Relaxed structures: I-42d CuAlSe2(110) on Cc Ga2Se3(010)

1 cell of CuAlSe2(110) on 1 of Ga2Se3(010), with [1-1-1] along [001]; the film is strained by −1.3% and −1.7% in the plane and +1.3% along its normal. The learned potential PET-MAD placed the film on the substrate, for up to three pairs of terminations. DFT then relaxed up to 6 Å on each side of the interface, with the rest of the substrate held and the rest of the film rigid, and the same atoms of each slab alone.

The interface (12 Al, 12 Cu, 16 Ga and 48 Se atoms), relaxed in r2SCAN+rVV10:
88
Lattice="6.6577 0 0 -2.1419 6.3271 0 0 0 60.48" pbc="T T F"
Se 2.2 5.337 7.307
Se 0.116 2.292 7.46
Ga 6.29 0.073 7.915
Se 3.291 2.235 9.292
Ga 5.602 2.98 9.396
Ga 1.281 6.078 9.376
Se -1.085 5.409 9.581
Ga 2.27 3.164 11.318
Se 0.042 2.112 11.409
Se 2.345 5.493 11.391
Se 3.365 2.11 13.252
Ga 5.58 3.166 13.317
Se -0.95 5.497 13.272
Se 2.21 5.426 15.134
Ga 4.553 6.135 15.21
Ga 2.296 2.971 15.281
Se -0.048 2.263 15.357
Ga 3.322 0.002 17.174
Se 3.45 2.333 17.218
Se -1.035 5.274 17.239
Ga 6.651 0.002 19.149
Se 0.121 2.333 19.105
Se 2.294 5.274 19.085
Se 3.281 2.263 20.967
Ga 5.624 2.971 21.042
Ga 1.225 6.135 21.114
Se -1.119 5.426 21.189
Ga 2.251 3.166 23.007
Se 0.036 2.11 23.071
Se 2.379 5.497 23.051
Se 3.36 2.107 24.919
Se -0.954 5.491 24.949
Ga 5.576 3.163 24.982
Se 2.202 5.422 26.79
Ga 2.264 2.979 26.932
Ga 4.55 6.111 26.893
Se -0.061 2.247 27.017
Se 3.488 2.295 28.845
Se -1.051 5.283 28.923
Ga 1.19 6.251 28.877
Se -0.102 2.252 30.74
Cu 2.194 2.918 30.754
Se 2.239 5.336 30.828
Al 4.459 6.234 30.863
Se 3.295 2.231 32.795
Al 5.567 2.979 32.772
Se -1.094 5.376 32.794
Cu 1.168 6.169 32.801
Se -0.038 2.225 34.783
Al 2.214 2.994 34.789
Se 2.228 5.379 34.802
Cu 4.489 6.161 34.791
Se 3.291 2.218 36.778
Cu 5.552 2.997 36.785
Se -1.105 5.39 36.798
Al 1.143 6.164 36.785
Se -0.039 2.217 38.794
Cu 2.222 2.994 38.782
Se 2.223 5.388 38.773
Al 4.471 6.164 38.786
Se 3.295 2.227 40.793
Al 5.543 3 40.78
Se -1.108 5.381 40.772
Cu 1.152 6.161 40.779
Se -0.035 2.225 42.768
Al 2.213 3 42.781
Se 2.219 5.381 42.789
Cu 4.48 6.158 42.777
Se 3.291 2.218 44.767
Cu 5.552 2.997 44.774
Se -1.105 5.39 44.787
Al 1.143 6.164 44.774
Se -0.039 2.217 46.783
Cu 2.222 2.994 46.772
Se 2.223 5.388 46.763
Al 4.471 6.164 46.775
Se 3.281 2.241 48.769
Al 5.538 2.971 48.767
Se -1.098 5.36 48.77
Cu 1.165 6.172 48.797
Se -0.001 2.145 50.697
Al 2.208 3.063 50.771
Se 2.332 5.439 50.764
Cu -1.86 6.016 50.998
Al 2.763 0.023 52.125
Cu 5.237 3.34 52.121
Se 3.191 2.256 52.762
Se -1.154 5.378 53.178

The strained slab of I-42d CuAlSe2(110) alone (12 Al, 12 Cu and 24 Se atoms), relaxed in r2SCAN+rVV10:
48
Lattice="6.6577 0 0 -2.1419 6.3271 0 0 0 35.84" pbc="T T F"
Se 2.162 5.362 6.503
Se -0.145 2.235 6.926
Al 6.075 0.004 7.581
Cu 1.897 3.322 7.56
Cu 1.457 6.013 8.678
Al 5.535 3.05 8.919
Se -0.995 5.428 8.926
Se 3.32 2.142 8.997
Se -0.064 2.228 10.925
Al 2.197 2.965 10.934
Se 2.218 5.357 10.919
Cu 4.49 6.155 10.893
Se 3.28 2.209 12.916
Cu 5.54 2.989 12.923
Se -1.117 5.381 12.937
Al 1.132 6.155 12.923
Se -0.05 2.209 14.932
Cu 2.211 2.986 14.921
Se 2.212 5.38 14.912
Al 4.46 6.155 14.924
Se 3.283 2.218 16.931
Al 5.531 2.992 16.918
Se -1.12 5.373 16.911
Cu 1.141 6.152 16.918
Se -0.046 2.216 18.907
Al 2.202 2.992 18.919
Se 2.208 5.372 18.927
Cu 4.469 6.149 18.915
Se 3.28 2.209 20.905
Cu 5.54 2.989 20.912
Se -1.117 5.381 20.926
Al 1.132 6.155 20.913
Se -0.05 2.209 22.922
Cu 2.211 2.986 22.91
Se 2.212 5.38 22.901
Al 4.46 6.155 22.914
Se 3.269 2.232 24.908
Al 5.526 2.963 24.906
Se -1.109 5.352 24.908
Cu 1.154 6.163 24.935
Se -0.012 2.136 26.835
Al 2.197 3.055 26.91
Se 2.32 5.43 26.902
Cu -1.871 6.008 27.137
Al 2.752 0.015 28.264
Cu 5.225 3.331 28.26
Se 3.179 2.248 28.9
Se -1.165 5.369 29.316
